Relaxed crystal structures

Ce3TlN (Pm-3m), relaxed in r2SCAN:
{"group": "Pm-3m", "cell": {"a": 4.998}, "sites": [["Ce", "3c", 0, 0.5, 0.5], ["Tl", "1a", 0, 0, 0], ["N", "1b", 0.5, 0.5, 0.5]]}
